Relaxed surfaces of GaZnAsS (Pca21)

Miller indices refer to the conventional cell with roughly a = 6.7 Å, b = 7.8 Å, c = 6.4 Å. A slab's termination, or an adsorbate's site, needn't be the most stable one. Unless it was free, the lattice is the bulk crystal's, which may come from another functional.

A (120) slab (24 As, 24 Ga, 24 S and 24 Zn atoms), relaxed in r2SCAN+rVV10 with the first 32 atoms held:
96
Lattice="6.381 0 0 0 15.4677 0 0 0 31.8964" pbc="T T F"
S 2.437 0.018 13.678
Zn 0.081 0.059 13.727
S 2.437 3.848 13.743
Ga 6.312 7.707 13.695
As 2.337 11.648 13.665
Ga 6.312 11.574 13.695
Zn 0.081 3.911 13.754
As 2.337 7.718 13.775
Zn 3.272 1.911 14.795
S 5.628 1.974 14.806
Zn 3.272 5.763 14.822
As 5.527 13.571 14.774
S 5.628 5.803 14.871
As 5.527 9.641 14.884
Ga 3.121 9.716 14.854
Ga 3.121 13.583 14.854
Ga 6.312 1.909 17.042
As 2.337 1.983 17.012
S 2.437 5.821 17.025
Ga 6.312 13.509 17.043
Zn 0.081 5.862 17.074
Zn 0.081 9.714 17.101
S 2.437 9.651 17.09
As 2.337 13.521 17.122
As 5.527 3.906 18.122
Zn 3.272 7.714 18.143
Ga 3.121 0.051 18.202
Ga 3.121 3.918 18.201
S 5.628 7.777 18.153
Zn 3.272 11.565 18.169
S 5.628 11.606 18.218
As 5.527 15.444 18.231
As 2.487 0.045 6.629
As 2.529 11.556 6.649
S 2.512 3.907 6.855
S 2.53 7.719 6.889
Ga 0.27 15.444 7.378
Zn 0.375 3.924 7.486
Ga 0.359 11.577 7.453
Zn 0.438 7.769 7.583
Ga 3.048 13.54 7.948
Ga 3.063 1.964 8.011
As 5.514 1.972 8.039
Zn 3.2 5.813 8.006
Zn 3.169 9.654 7.992
S 5.629 5.859 8.076
S 5.634 9.662 8.137
As 5.506 13.494 8.144
Ga 6.322 1.902 10.345
As 2.359 5.844 10.287
S 2.438 9.701 10.285
S 2.436 13.51 10.298
As 2.356 1.897 10.351
Ga 6.328 5.779 10.366
Zn 0.084 9.727 10.4
Zn 0.08 13.57 10.401
As 5.517 7.778 11.425
Zn 3.231 11.6 11.419
S 5.608 11.641 11.446
Zn 3.241 15.409 11.436
As 5.525 3.837 11.537
Ga 3.11 3.894 11.479
Ga 3.1 7.794 11.486
S 5.615 15.457 11.516
Ga 6.291 3.831 20.41
Ga 6.3 7.73 20.418
As 2.335 7.787 20.36
S 2.425 11.635 20.38
S 2.418 15.451 20.45
Zn 0.041 0.024 20.477
As 2.326 3.846 20.472
Zn 0.051 11.683 20.46
Zn 3.275 1.898 21.497
Ga 3.138 5.846 21.531
As 5.547 9.727 21.545
Zn 3.27 13.523 21.496
S 5.628 1.924 21.611
As 5.55 5.781 21.61
Ga 3.131 9.723 21.551
S 5.626 13.582 21.598
S 2.443 1.963 23.759
S 2.439 5.765 23.82
As 2.315 13.598 23.752
Zn 6.36 1.971 23.905
Zn 0.01 5.812 23.891
As 2.323 9.653 23.857
Ga 6.254 9.66 23.885
Ga 6.239 13.552 23.948
Zn 3.629 3.856 24.313
Ga 3.55 0.048 24.443
Zn 3.565 7.7 24.41
Ga 3.461 11.649 24.519
S 5.72 3.906 25.008
S 5.702 7.717 25.042
As 5.72 0.069 25.247
As 5.677 11.579 25.267
